Relaxed structures from a DFT study of the hcp Ru(0001) / Nb-terminated A15 Nb3Al(001) junction

They can include metastable forms and reference structures, such as a clean host or a free molecule. Learned potentials proposed many of the starting structures, and made any amorphous part.

The stack (16 Al, 48 Nb and 81 Ru atoms), relaxed in r2SCAN under constraints:
145
Lattice="7.2432 0 0 -0.2555 14.8555 0 0 0 33" pbc="T T F"
Ru 3.12 0.582 6.5
Ru 0.549 1.456 6.5
Ru 5.22 2.33 6.5
Ru 2.649 3.204 6.5
Ru 0.077 4.078 6.5
Ru 4.749 4.952 6.5
Ru 2.178 5.825 6.5
Ru 6.849 6.699 6.5
Ru 4.278 7.573 6.5
Ru 1.706 8.447 6.5
Ru 6.378 9.321 6.5
Ru 3.807 10.195 6.5
Ru 1.235 11.069 6.5
Ru 5.907 11.942 6.5
Ru 3.336 12.816 6.5
Ru 0.764 13.69 6.5
Ru 5.436 14.564 6.5
Ru 7.238 0 8.631
Ru 4.666 0.874 8.631
Ru 2.095 1.748 8.631
Ru 6.767 2.622 8.631
Ru 4.195 3.496 8.631
Ru 1.624 4.37 8.631
Ru 6.295 5.243 8.631
Ru 3.724 6.117 8.631
Ru 1.152 6.991 8.631
Ru 5.824 7.865 8.631
Ru 3.253 8.739 8.631
Ru 0.681 9.613 8.631
Ru 5.353 10.487 8.631
Ru 2.782 11.36 8.631
Ru 0.21 12.234 8.631
Ru 4.882 13.108 8.631
Ru 2.31 13.982 8.631
Ru 2.184 5.834 10.746
Ru 6.856 6.699 10.74
Ru 4.292 7.576 10.749
Ru 6.4 9.319 10.745
Ru 1.252 11.069 10.748
Ru 3.104 0.589 10.786
Ru 0.539 1.454 10.756
Ru 5.199 2.33 10.754
Ru 2.633 3.198 10.762
Ru 0.072 4.076 10.773
Ru 4.733 4.941 10.75
Ru 1.717 8.452 10.778
Ru 3.821 10.195 10.753
Ru 5.911 11.951 10.773
Ru 3.342 12.819 10.754
Ru 0.764 13.69 10.759
Ru 5.431 14.562 10.752
Ru 6.27 5.233 12.842
Ru 7.203 0.003 12.889
Ru 4.616 0.862 12.884
Ru 2.06 1.74 12.925
Ru 6.738 2.631 12.881
Ru 4.141 3.514 12.908
Ru 1.586 4.397 12.891
Ru 3.754 6.137 12.859
Ru 1.162 7.006 12.889
Ru 5.864 7.88 12.892
Ru 3.274 8.716 12.874
Ru 0.729 9.621 12.88
Ru 5.421 10.504 12.861
Ru 2.802 11.366 12.888
Ru 0.205 12.204 12.879
Ru 4.888 13.096 12.9
Ru 2.324 13.999 12.882
Ru 5.06 2.306 14.949
Ru 3.933 10.214 14.911
Ru 0.745 13.673 14.924
Ru 0.417 1.413 15.021
Ru 2.526 3.229 15.025
Ru 2.272 5.922 14.966
Ru 6.893 6.644 14.962
Ru 4.42 7.619 15.032
Ru 6.484 9.293 15.009
Ru 1.357 11.084 15.01
Ru 3.325 12.805 15.007
Ru 5.425 14.555 15.001
Ru 4.729 4.956 15.075
Nb 7.158 4.039 15.206
Nb 1.876 8.463 15.375
Nb 2.981 0.619 15.511
Nb 5.977 11.91 15.554
Nb 5.506 1.622 17.343
Al 1.034 2.526 17.306
Nb 3.715 3.532 17.269
Nb 1.609 5.349 17.323
Al 4.293 6.35 17.263
Nb 5.054 9.155 17.319
Al 0.528 10.118 17.296
Nb 3.305 11.005 17.31
Nb 1.533 12.838 17.343
Al 4.301 13.732 17.287
Nb -0.187 14.637 17.296
Nb 7.017 7.37 17.367
Nb 6.283 4.462 18.326
Nb 2.783 0.711 18.545
Nb 2.416 8.215 18.455
Nb 6.034 11.915 18.567
Nb -0.004 1.681 19.838
Nb 1.728 3.572 19.836
Nb 3.494 5.378 19.803
Nb 5.209 7.265 19.812
Nb 7.018 9.078 19.839
Al 4.49 2.622 19.857
Al 0.733 6.324 19.86
Al 4.263 10.042 19.878
Nb 1.531 10.981 19.862
Nb 3.368 12.808 19.854
Al 0.639 13.757 19.891
Nb 5.151 14.717 19.861
Nb 2.682 0.762 21.133
Nb 6.226 4.476 21.089
Nb 2.513 8.176 21.11
Nb 6.083 11.893 21.143
Nb 5.326 1.667 22.427
Al 0.814 2.611 22.427
Nb 3.545 3.555 22.427
Nb 1.641 5.381 22.427
Al 4.372 6.325 22.427
Nb 7.103 7.269 22.427
Nb 5.198 9.095 22.427
Al 0.686 10.039 22.427
Nb 3.417 10.983 22.427
Nb 1.513 12.809 22.427
Al 4.244 13.753 22.427
Nb 6.975 14.697 22.427
Nb 2.657 0.754 23.701
Nb 6.214 4.468 23.701
Nb 2.529 8.182 23.701
Nb 6.087 11.896 23.701
Nb 7.2 1.636 25.019
Al 4.436 2.611 25.019
Nb 1.672 3.587 25.019
Nb 3.514 5.35 25.019
Al 0.75 6.325 25.019
Nb 5.229 7.3 25.019
Nb 7.072 9.064 25.019
Al 4.308 10.039 25.019
Nb 1.544 11.014 25.019
Nb 3.386 12.778 25.019
Al 0.622 13.753 25.019
Nb 5.102 14.728 25.019

The stack (16 Al, 48 Nb and 81 Ru atoms), relaxed in r2SCAN under constraints:
145
Lattice="7.2432 0 0 -0.2555 14.8555 0 0 0 33" pbc="T T F"
Ru 3.12 0.582 6.5
Ru 0.549 1.456 6.5
Ru 5.22 2.33 6.5
Ru 2.649 3.204 6.5
Ru 0.077 4.078 6.5
Ru 4.749 4.952 6.5
Ru 2.178 5.825 6.5
Ru 6.849 6.699 6.5
Ru 4.278 7.573 6.5
Ru 1.706 8.447 6.5
Ru 6.378 9.321 6.5
Ru 3.807 10.195 6.5
Ru 1.235 11.069 6.5
Ru 5.907 11.942 6.5
Ru 3.336 12.816 6.5
Ru 0.764 13.69 6.5
Ru 5.436 14.564 6.5
Ru 7.238 0 8.631
Ru 4.666 0.874 8.631
Ru 2.095 1.748 8.631
Ru 6.767 2.622 8.631
Ru 4.195 3.496 8.631
Ru 1.624 4.37 8.631
Ru 6.295 5.243 8.631
Ru 3.724 6.117 8.631
Ru 1.152 6.991 8.631
Ru 5.824 7.865 8.631
Ru 3.253 8.739 8.631
Ru 0.681 9.613 8.631
Ru 5.353 10.487 8.631
Ru 2.782 11.36 8.631
Ru 0.21 12.234 8.631
Ru 4.882 13.108 8.631
Ru 2.31 13.982 8.631
Ru 5.221 2.329 10.75
Ru 6.375 9.321 10.743
Ru 5.926 11.937 10.743
Ru 3.349 12.818 10.748
Ru 0.784 13.693 10.745
Ru 3.131 0.585 10.752
Ru 0.553 1.457 10.757
Ru 2.637 3.212 10.784
Ru 0.071 4.078 10.755
Ru 4.733 4.952 10.756
Ru 2.162 5.821 10.761
Ru 6.844 6.699 10.778
Ru 4.258 7.564 10.757
Ru 1.708 8.455 10.752
Ru 3.815 10.193 10.75
Ru 1.239 11.07 10.779
Ru 5.445 14.573 10.767
Ru 4.685 0.864 12.89
Ru 2.124 1.768 12.877
Ru 6.745 2.625 12.887
Ru 4.156 3.477 12.88
Ru 1.597 4.362 12.923
Ru 6.277 5.253 12.882
Ru 3.668 6.128 12.904
Ru 1.111 7.015 12.901
Ru 5.792 7.851 12.852
Ru 3.258 8.759 12.878
Ru 0.661 9.623 12.9
Ru 5.369 10.504 12.899
Ru 2.798 11.345 12.864
Ru 0.251 12.248 12.87
Ru 4.949 13.127 12.856
Ru 2.341 13.991 12.89
Ru 6.986 14.826 12.875
Ru 0.569 1.448 14.919
Ru 4.619 4.923 14.937
Ru 3.487 12.845 14.915
Ru 3.143 0.576 15.003
Ru 5.241 2.318 14.999
Ru -0.033 4.038 15.013
Ru 2.084 5.843 15.027
Ru 4.219 7.561 15.048
Ru 1.74 8.541 14.982
Ru 6.34 9.261 14.974
Ru 6.02 11.917 15.011
Ru 0.906 13.723 15.013
Ru 3.875 10.235 15.06
Nb 6.699 6.669 15.266
Nb 1.389 11.119 15.251
Nb 2.548 3.235 15.539
Nb 5.555 14.522 15.544
Nb 1.422 0.568 17.339
Al 4.18 1.463 17.286
Nb 6.938 2.363 17.298
Nb 5.149 4.199 17.339
Al 0.681 5.087 17.296
Nb 3.39 6.072 17.274
Al 4.074 8.897 17.269
Nb 4.762 11.698 17.316
Al 0.191 12.701 17.296
Nb 2.968 13.586 17.314
Nb 1.356 7.853 17.365
Nb 6.809 9.917 17.353
Nb 5.997 7.022 18.389
Nb 2.148 10.769 18.382
Nb 2.43 3.291 18.559
Nb 5.683 14.499 18.552
Nb 6.913 4.25 19.847
Nb 1.418 6.141 19.835
Nb 3.208 7.952 19.808
Nb 4.931 9.841 19.803
Nb 6.713 11.655 19.834
Nb 1.214 13.546 19.847
Nb 3.295 0.515 19.855
Al 0.564 1.472 19.89
Nb 5.08 2.424 19.858
Al 4.174 5.19 19.866
Al 0.449 8.898 19.865
Al 3.952 12.608 19.865
Nb 2.365 3.329 21.138
Nb 5.923 7.046 21.098
Nb 2.214 10.749 21.098
Nb 5.768 14.461 21.14
Nb 1.462 0.526 22.426
Al 4.193 1.47 22.426
Nb 6.924 2.414 22.426
Nb 5.02 4.24 22.426
Al 0.508 5.184 22.426
Nb 3.239 6.128 22.426
Nb 1.335 7.954 22.426
Al 4.065 8.898 22.426
Nb 6.796 9.842 22.426
Nb 4.892 11.668 22.426
Al 0.38 12.612 22.426
Nb 3.111 13.556 22.426
Nb 2.35 3.327 23.7
Nb 5.908 7.041 23.7
Nb 2.223 10.755 23.7
Nb 5.78 14.469 23.7
Nb 3.336 0.495 25.018
Al 0.572 1.47 25.018
Nb 5.051 2.445 25.018
Nb 6.893 4.209 25.018
Al 4.129 5.184 25.018
Nb 1.365 6.159 25.018
Nb 3.208 7.922 25.018
Al 0.444 8.898 25.018
Nb 4.923 9.873 25.018
Nb 6.766 11.636 25.018
Al 4.002 12.612 25.018
Nb 1.238 13.587 25.018

The stack (16 Al, 48 Nb and 81 Ru atoms), relaxed in r2SCAN under constraints:
145
Lattice="7.2432 0 0 -0.2555 14.8555 0 0 0 33" pbc="T T F"
Ru 3.12 0.582 6.5
Ru 0.549 1.456 6.5
Ru 5.22 2.33 6.5
Ru 2.649 3.204 6.5
Ru 0.077 4.078 6.5
Ru 4.749 4.952 6.5
Ru 2.178 5.825 6.5
Ru 6.849 6.699 6.5
Ru 4.278 7.573 6.5
Ru 1.706 8.447 6.5
Ru 6.378 9.321 6.5
Ru 3.807 10.195 6.5
Ru 1.235 11.069 6.5
Ru 5.907 11.942 6.5
Ru 3.336 12.816 6.5
Ru 0.764 13.69 6.5
Ru 5.436 14.564 6.5
Ru 7.238 0 8.631
Ru 4.666 0.874 8.631
Ru 2.095 1.748 8.631
Ru 6.767 2.622 8.631
Ru 4.195 3.496 8.631
Ru 1.624 4.37 8.631
Ru 6.295 5.243 8.631
Ru 3.724 6.117 8.631
Ru 1.152 6.991 8.631
Ru 5.824 7.865 8.631
Ru 3.253 8.739 8.631
Ru 0.681 9.613 8.631
Ru 5.353 10.487 8.631
Ru 2.782 11.36 8.631
Ru 0.21 12.234 8.631
Ru 4.882 13.108 8.631
Ru 2.31 13.982 8.631
Ru 0.575 1.459 10.732
Ru 5.237 2.332 10.75
Ru 2.663 3.205 10.748
Ru 5.44 14.559 10.741
Ru 3.124 0.591 10.761
Ru 0.084 4.086 10.769
Ru 4.756 4.954 10.751
Ru 2.176 5.825 10.755
Ru 6.843 6.699 10.75
Ru 4.269 7.58 10.779
Ru 1.688 8.443 10.76
Ru 6.362 9.323 10.764
Ru 3.786 10.196 10.768
Ru 1.238 11.071 10.762
Ru 5.895 11.94 10.756
Ru 3.34 12.812 10.762
Ru 0.762 13.682 10.769
Ru 0.021 0.033 12.856
Ru 4.678 0.855 12.856
Ru 2.135 1.742 12.888
Ru 6.85 2.635 12.859
Ru 4.217 3.505 12.878
Ru 1.618 4.34 12.881
Ru 6.302 5.234 12.898
Ru 3.743 6.137 12.873
Ru 1.118 6.989 12.882
Ru 5.778 7.857 12.899
Ru 3.222 8.723 12.889
Ru 0.655 9.624 12.875
Ru 5.291 10.493 12.889
Ru 2.728 11.392 12.913
Ru 0.187 12.203 12.897
Ru 4.908 13.126 12.891
Ru 2.338 14.008 12.876
Ru 5.36 2.361 14.893
Ru 2.17 5.823 14.912
Ru 6.289 9.337 14.949
Ru 0.697 1.413 15.038
Ru 2.791 3.217 15.001
Ru 4.734 4.956 14.996
Ru 6.846 6.69 15.005
Ru 1.585 8.41 14.979
Ru 3.688 10.195 15.006
Ru 3.399 12.873 15.011
Nb 0.737 13.535 15.017
Ru 5.524 14.598 15.004
Ru 5.849 11.89 15.071
Ru 1.134 10.967 15.248
Nb 3.362 0.648 15.44
Nb 0.168 4.054 15.522
Nb 4.178 7.599 15.485
Al 2.166 9.532 17.233
Al 5.394 13.386 17.219
Nb 6.463 1.322 17.293
Al 1.958 2.319 17.298
Nb 4.731 3.171 17.302
Nb 2.948 5.002 17.327
Al 5.719 5.885 17.278
Nb 1.23 6.798 17.274
Nb 6.645 8.612 17.327
Nb 4.803 10.539 17.282
Nb 2.693 12.347 17.333
Nb 0.94 14.498 17.487
Nb 0.152 11.504 17.929
Nb 3.837 0.394 18.486
Nb 3.937 7.728 18.517
Nb 0.208 4.085 18.561
Nb 1.171 1.251 19.841
Nb 4.769 4.986 19.836
Nb 6.567 6.891 19.847
Nb 1.146 8.714 19.782
Al 5.626 9.634 19.837
Nb 2.871 10.577 19.789
Nb 4.64 12.401 19.783
Nb 6.346 14.274 19.788
Al 5.678 2.219 19.863
Nb 2.954 3.161 19.855
Al 2.043 5.929 19.872
Al 1.888 13.348 19.873
Nb 0.122 11.498 21.008
Nb 3.923 0.356 21.102
Nb 0.245 4.07 21.125
Nb 3.823 7.788 21.111
Nb 6.601 1.266 22.406
Al 2.089 2.21 22.406
Nb 4.82 3.154 22.406
Nb 2.916 4.98 22.406
Al 5.647 5.924 22.406
Nb 1.134 6.868 22.406
Nb 6.473 8.694 22.406
Al 1.961 9.638 22.406
Nb 4.692 10.582 22.406
Nb 2.788 12.408 22.406
Al 5.519 13.352 22.406
Nb 1.006 14.296 22.406
Nb 3.932 0.354 23.68
Nb 0.246 4.067 23.68
Nb 3.804 7.781 23.68
Nb 0.118 11.495 23.68
Nb 1.231 1.235 24.998
Al 5.71 2.21 24.998
Nb 2.946 3.186 24.998
Nb 4.789 4.949 24.998
Al 2.025 5.924 24.998
Nb 6.504 6.9 24.998
Nb 1.103 8.663 24.998
Al 5.583 9.638 24.998
Nb 2.819 10.614 24.998
Nb 4.661 12.377 24.998
Al 1.897 13.352 24.998
Nb 6.376 14.327 24.998

The stack (16 Al, 48 Nb and 81 Ru atoms), relaxed in r2SCAN under constraints:
145
Lattice="7.2432 0 0 -0.2555 14.8555 0 0 0 33" pbc="T T F"
Ru 3.12 0.582 6.5
Ru 0.549 1.456 6.5
Ru 5.22 2.33 6.5
Ru 2.649 3.204 6.5
Ru 0.077 4.078 6.5
Ru 4.749 4.952 6.5
Ru 2.178 5.825 6.5
Ru 6.849 6.699 6.5
Ru 4.278 7.573 6.5
Ru 1.706 8.447 6.5
Ru 6.378 9.321 6.5
Ru 3.807 10.195 6.5
Ru 1.235 11.069 6.5
Ru 5.907 11.942 6.5
Ru 3.336 12.816 6.5
Ru 0.764 13.69 6.5
Ru 5.436 14.564 6.5
Ru 7.238 0 8.631
Ru 4.666 0.874 8.631
Ru 2.095 1.748 8.631
Ru 6.767 2.622 8.631
Ru 4.195 3.496 8.631
Ru 1.624 4.37 8.631
Ru 6.295 5.243 8.631
Ru 3.724 6.117 8.631
Ru 1.152 6.991 8.631
Ru 5.824 7.865 8.631
Ru 3.253 8.739 8.631
Ru 0.681 9.613 8.631
Ru 5.353 10.487 8.631
Ru 2.782 11.36 8.631
Ru 0.21 12.234 8.631
Ru 4.882 13.108 8.631
Ru 2.31 13.982 8.631
Ru 3.129 0.583 10.747
Ru 0.562 1.443 10.717
Ru 5.227 2.36 10.735
Ru 2.683 3.209 10.733
Ru 0.091 4.079 10.742
Ru 2.193 5.847 10.736
Ru 5.429 14.55 10.732
Ru 4.755 4.94 10.761
Ru 6.861 6.707 10.76
Ru 4.286 7.579 10.758
Ru 1.707 8.444 10.777
Ru 6.372 9.322 10.762
Ru 3.785 10.196 10.803
Ru 1.225 11.066 10.759
Ru 5.879 11.939 10.768
Ru 3.329 12.809 10.761
Ru 0.745 13.682 10.762
Ru 4.724 0.904 12.824
Ru 2.077 1.783 12.814
Ru 6.81 2.608 12.837
Ru 1.717 4.388 12.817
Ru 6.966 14.852 12.849
Ru 6.327 5.268 12.854
Ru 3.753 6.124 12.907
Ru 1.132 6.924 12.898
Ru 5.848 7.847 12.878
Ru 3.263 8.75 12.923
Ru 0.653 9.607 12.902
Ru 5.297 10.461 12.901
Ru 2.749 11.371 12.938
Ru 0.177 12.241 12.89
Ru 4.822 13.147 12.942
Ru 2.26 13.99 12.853
Ru 4.191 3.458 12.984
Nb 3.354 0.829 14.939
Nb 0.353 4.088 14.946
Ru 1.644 8.382 14.948
Ru 0.757 1.404 14.993
Ru 4.876 5.01 14.962
Ru 4.347 7.564 15.041
Ru 6.381 9.264 15.022
Ru 1.1 11.017 15.027
Ru 5.711 11.882 14.962
Ru 5.51 2.439 15.07
Ru 2.348 5.847 15.077
Ru 3.195 12.9 15.055
Ru 5.465 14.573 15.128
Nb 0.586 13.631 15.23
Nb 3.608 10.239 15.532
Ru 3.054 3.311 15.922
Ru 6.931 6.672 15.96
Al 5.233 1.125 17.318
Nb 4.275 5.819 17.341
Al 5.243 8.542 17.307
Nb 0.762 9.436 17.314
Al 1.717 12.141 17.327
Nb 4.383 13.179 17.295
Nb 2.501 0.084 17.389
Nb 0.707 2.145 17.386
Nb 5.982 3.904 17.351
Al 1.514 4.914 17.381
Nb 2.512 7.645 17.356
Nb 6.187 11.267 17.352
Nb 6.98 14.103 18.384
Nb 3.369 3.012 18.458
Nb 6.985 6.707 18.509
Nb 3.464 10.346 18.574
Nb 6.148 2.062 19.842
Nb 4.445 0.169 19.868
Al 1.687 1.129 19.908
Nb 0.733 3.877 19.891
Al 5.228 4.844 19.916
Nb 2.485 5.775 19.891
Nb 4.329 7.608 19.875
Al 1.59 8.544 19.916
Nb 6.105 9.503 19.877
Nb 0.691 11.318 19.878
Al 5.184 12.268 19.882
Nb 2.414 13.225 19.856
Nb 6.927 14.121 21.132
Nb 3.475 2.971 21.164
Nb 7.042 6.696 21.186
Nb 3.383 10.416 21.167
Nb 2.599 0.179 22.464
Al 5.33 1.123 22.464
Nb 0.818 2.067 22.464
Nb 6.157 3.893 22.464
Al 1.645 4.837 22.464
Nb 4.375 5.781 22.464
Nb 2.471 7.607 22.464
Al 5.202 8.551 22.464
Nb 0.69 9.495 22.464
Nb 6.029 11.321 22.464
Al 1.517 12.265 22.464
Nb 4.248 13.209 22.464
Nb 3.487 2.98 23.738
Nb 7.045 6.694 23.738
Nb 3.36 10.408 23.738
Nb 6.917 14.122 23.738
Nb 4.472 0.148 25.056
Al 1.708 1.123 25.056
Nb 6.188 2.098 25.056
Nb 0.787 3.862 25.056
Al 5.266 4.837 25.056
Nb 2.502 5.812 25.056
Nb 4.345 7.575 25.056
Al 1.581 8.551 25.056
Nb 6.06 9.526 25.056
Nb 0.659 11.289 25.056
Al 5.138 12.265 25.056
Nb 2.374 13.24 25.056

The stack (16 Al, 48 Nb and 80 Ru atoms), relaxed in r2SCAN under constraints:
144
Lattice="7.2432 0 0 -0.2555 14.8555 0 0 0 33" pbc="T T F"
Ru 3.12 0.582 6.5
Ru 0.549 1.456 6.5
Ru 5.22 2.33 6.5
Ru 2.649 3.204 6.5
Ru 0.077 4.078 6.5
Ru 4.749 4.952 6.5
Ru 2.178 5.825 6.5
Ru 6.849 6.699 6.5
Ru 4.278 7.573 6.5
Ru 1.706 8.447 6.5
Ru 6.378 9.321 6.5
Ru 3.807 10.195 6.5
Ru 1.235 11.069 6.5
Ru 5.907 11.942 6.5
Ru 3.336 12.816 6.5
Ru 0.764 13.69 6.5
Ru 5.436 14.564 6.5
Ru 7.238 0 8.631
Ru 4.666 0.874 8.631
Ru 2.095 1.748 8.631
Ru 6.767 2.622 8.631
Ru 4.195 3.496 8.631
Ru 1.624 4.37 8.631
Ru 6.295 5.243 8.631
Ru 3.724 6.117 8.631
Ru 1.152 6.991 8.631
Ru 5.824 7.865 8.631
Ru 3.253 8.739 8.631
Ru 0.681 9.613 8.631
Ru 5.353 10.487 8.631
Ru 2.782 11.36 8.631
Ru 0.21 12.234 8.631
Ru 4.882 13.108 8.631
Ru 2.31 13.982 8.631
Ru 6.86 6.694 10.743
Ru 4.286 7.567 10.734
Ru 6.403 9.323 10.722
Ru 1.255 11.068 10.741
Ru 3.345 12.821 10.75
Ru 3.103 0.59 10.789
Ru 0.537 1.458 10.759
Ru 5.196 2.335 10.758
Ru 2.631 3.207 10.767
Ru 0.062 4.082 10.779
Ru 4.737 4.94 10.756
Ru 2.174 5.838 10.769
Ru 1.719 8.439 10.771
Ru 3.823 10.19 10.751
Ru 5.916 11.95 10.766
Ru 0.766 13.691 10.758
Ru 5.432 14.565 10.752
Ru 5.884 7.87 12.822
Ru 5.431 10.491 12.834
Ru 7.209 0 12.881
Ru 4.616 0.859 12.889
Ru 2.06 1.745 12.924
Ru 6.727 2.633 12.885
Ru 4.143 3.513 12.926
Ru 1.575 4.415 12.906
Ru 6.247 5.283 12.874
Ru 3.745 6.117 12.884
Ru 1.09 7.012 12.916
Ru 3.28 8.71 12.863
Ru 0.751 9.609 12.864
Ru 2.817 11.359 12.874
Ru 0.208 12.189 12.872
Ru 4.895 13.088 12.891
Ru 2.332 13.994 12.88
Ru 3.989 10.207 14.894
Ru 0.749 13.646 14.912
Ru 0.412 1.412 15
Ru 5.082 2.294 14.96
Ru 2.556 3.23 15.018
Ru 2.197 5.949 15.002
Ru 4.526 7.53 14.966
Ru 6.572 9.185 14.967
Ru 1.386 11.052 14.988
Ru 3.342 12.78 14.996
Ru 5.434 14.539 14.991
Nb -0.061 4.125 15.132
Ru 4.731 4.948 15.132
Nb 2.087 8.481 15.405
Nb 2.982 0.609 15.486
Nb 6.02 11.832 15.538
Nb 6.882 7.065 16.621
Al 4.216 6.32 17.237
Al 0.496 10.002 17.227
Nb 5.488 1.552 17.335
Al 0.995 2.474 17.253
Nb 3.676 3.447 17.288
Nb 1.628 5.22 17.305
Nb 5.052 9.042 17.276
Nb 3.291 10.921 17.284
Nb 1.531 12.767 17.315
Al 4.302 13.666 17.258
Nb -0.188 14.58 17.266
Nb 6.236 4.435 18.183
Nb 2.359 8.148 18.375
Nb 2.768 0.643 18.51
Nb 6.038 11.825 18.515
Nb 5.195 7.19 19.724
Nb -0.02 1.611 19.791
Al 4.47 2.554 19.833
Nb 1.699 3.502 19.788
Nb 3.464 5.325 19.786
Al 0.679 6.261 19.757
Nb 6.993 8.989 19.778
Al 4.241 9.955 19.824
Nb 1.503 10.89 19.793
Nb 3.354 12.733 19.818
Al 0.622 13.679 19.849
Nb 5.14 14.647 19.821
Nb 6.221 4.405 21.012
Nb 2.496 8.082 21.031
Nb 2.667 0.684 21.087
Nb 6.071 11.805 21.087
Nb 5.314 1.591 22.372
Al 0.801 2.535 22.372
Nb 3.532 3.479 22.372
Nb 1.628 5.305 22.372
Al 4.359 6.249 22.372
Nb 7.09 7.193 22.372
Nb 5.186 9.019 22.372
Al 0.674 9.963 22.372
Nb 3.404 10.907 22.372
Nb 1.5 12.733 22.372
Al 4.231 13.677 22.372
Nb 6.962 14.621 22.372
Nb 2.644 0.678 23.646
Nb 6.202 4.392 23.646
Nb 2.516 8.106 23.646
Nb 6.074 11.82 23.646
Nb 7.187 1.56 24.964
Al 4.423 2.535 24.964
Nb 1.659 3.51 24.964
Nb 3.501 5.274 24.964
Al 0.737 6.249 24.964
Nb 5.217 7.224 24.964
Nb 7.059 8.988 24.964
Al 4.295 9.963 24.964
Nb 1.531 10.938 24.964
Nb 3.374 12.701 24.964
Al 0.61 13.677 24.964
Nb 5.089 14.652 24.964

One of the parted halves (85 Ru atoms), relaxed in r2SCAN with the first 34 atoms held:
85
Lattice="7.2432 0 0 -0.2555 14.8555 0 0 0 33" pbc="T T F"
Ru 3.12 0.582 6.5
Ru 0.549 1.456 6.5
Ru 5.22 2.33 6.5
Ru 2.649 3.204 6.5
Ru 0.077 4.078 6.5
Ru 4.749 4.952 6.5
Ru 2.178 5.825 6.5
Ru 6.849 6.699 6.5
Ru 4.278 7.573 6.5
Ru 1.706 8.447 6.5
Ru 6.378 9.321 6.5
Ru 3.807 10.195 6.5
Ru 1.235 11.069 6.5
Ru 5.907 11.942 6.5
Ru 3.336 12.816 6.5
Ru 0.764 13.69 6.5
Ru 5.436 14.564 6.5
Ru 7.238 0 8.631
Ru 4.666 0.874 8.631
Ru 2.095 1.748 8.631
Ru 6.767 2.622 8.631
Ru 4.195 3.496 8.631
Ru 1.624 4.37 8.631
Ru 6.295 5.243 8.631
Ru 3.724 6.117 8.631
Ru 1.152 6.991 8.631
Ru 5.824 7.865 8.631
Ru 3.253 8.739 8.631
Ru 0.681 9.613 8.631
Ru 5.353 10.487 8.631
Ru 2.782 11.36 8.631
Ru 0.21 12.234 8.631
Ru 4.882 13.108 8.631
Ru 2.31 13.982 8.631
Ru 3.123 0.583 10.762
Ru 0.552 1.457 10.762
Ru 5.224 2.331 10.762
Ru 2.652 3.205 10.762
Ru 0.081 4.079 10.762
Ru 4.752 4.953 10.762
Ru 2.181 5.826 10.762
Ru 6.853 6.701 10.762
Ru 4.281 7.574 10.762
Ru 1.71 8.448 10.762
Ru 6.381 9.322 10.762
Ru 3.81 10.196 10.762
Ru 1.239 11.07 10.762
Ru 5.91 11.944 10.762
Ru 3.339 12.817 10.762
Ru 0.767 13.691 10.762
Ru 5.439 14.565 10.762
Ru 7.24 0 12.909
Ru 4.669 0.874 12.909
Ru 2.097 1.748 12.909
Ru 6.769 2.622 12.909
Ru 4.198 3.496 12.909
Ru 1.626 4.37 12.909
Ru 6.298 5.244 12.909
Ru 3.727 6.117 12.909
Ru 1.155 6.991 12.909
Ru 5.827 7.866 12.909
Ru 3.255 8.739 12.908
Ru 0.684 9.613 12.909
Ru 5.355 10.487 12.909
Ru 2.784 11.361 12.91
Ru 0.212 12.234 12.909
Ru 4.885 13.108 12.909
Ru 2.313 13.982 12.909
Ru 3.13 0.584 14.96
Ru 0.559 1.458 14.96
Ru 5.23 2.331 14.96
Ru 2.66 3.205 14.96
Ru 0.088 4.079 14.96
Ru 4.759 4.953 14.96
Ru 2.188 5.827 14.96
Ru 6.859 6.701 14.96
Ru 4.289 7.574 14.959
Ru 1.716 8.449 14.96
Ru 6.39 9.322 14.96
Ru 3.817 10.195 14.96
Ru 1.247 11.07 14.96
Ru 5.916 11.944 14.96
Ru 3.347 12.818 14.959
Ru 0.774 13.691 14.96
Ru 5.448 14.565 14.96

One of the parted halves (16 Al and 48 Nb atoms), relaxed in r2SCAN with the first 28 atoms held:
64
Lattice="7.2432 0 0 -0.2555 14.8555 0 0 0 33" pbc="T T F"
Nb 5.326 1.667 22.427
Al 0.814 2.611 22.427
Nb 3.545 3.555 22.427
Nb 1.641 5.381 22.427
Al 4.372 6.325 22.427
Nb 7.103 7.269 22.427
Nb 5.198 9.095 22.427
Al 0.686 10.039 22.427
Nb 3.417 10.983 22.427
Nb 1.513 12.809 22.427
Al 4.244 13.753 22.427
Nb 6.975 14.697 22.427
Nb 2.657 0.754 23.701
Nb 6.214 4.468 23.701
Nb 2.529 8.182 23.701
Nb 6.087 11.896 23.701
Nb 7.2 1.636 25.019
Al 4.436 2.611 25.019
Nb 1.672 3.587 25.019
Nb 3.514 5.35 25.019
Al 0.75 6.325 25.019
Nb 5.229 7.3 25.019
Nb 7.072 9.064 25.019
Al 4.308 10.039 25.019
Nb 1.544 11.014 25.019
Nb 3.386 12.778 25.019
Al 0.622 13.753 25.019
Nb 5.102 14.728 25.019
Nb 3.026 1.134 16.025
Nb 5.839 4.082 16.021
Nb 2.969 8.63 16.022
Nb 5.657 11.453 16.024
Al 0.814 2.612 17.202
Al 4.367 6.324 17.19
Al 0.688 10.038 17.186
Al 4.251 13.754 17.191
Nb 1.586 5.451 17.305
Nb -0.092 7.179 17.286
Nb 1.465 12.897 17.285
Nb -0.211 14.627 17.305
Nb 5.371 1.662 17.383
Nb 3.503 3.561 17.383
Nb 5.257 9.076 17.418
Nb 3.361 11.001 17.417
Nb 2.62 0.712 18.443
Nb 6.251 4.509 18.442
Nb 2.485 8.139 18.436
Nb 6.133 11.938 18.436
Nb 7.189 1.655 19.823
Nb 1.683 3.567 19.825
Nb 3.48 5.394 19.819
Nb 5.258 7.25 19.821
Nb 7.065 9.085 19.827
Nb 1.552 10.992 19.828
Nb 3.358 12.827 19.82
Nb 5.136 14.684 19.82
Al 4.436 2.611 19.873
Al 0.747 6.324 19.879
Al 4.308 10.038 19.889
Al 0.626 13.753 19.879
Nb 2.675 0.777 21.099
Nb 6.196 4.445 21.099
Nb 2.544 8.204 21.096
Nb 6.072 11.874 21.094
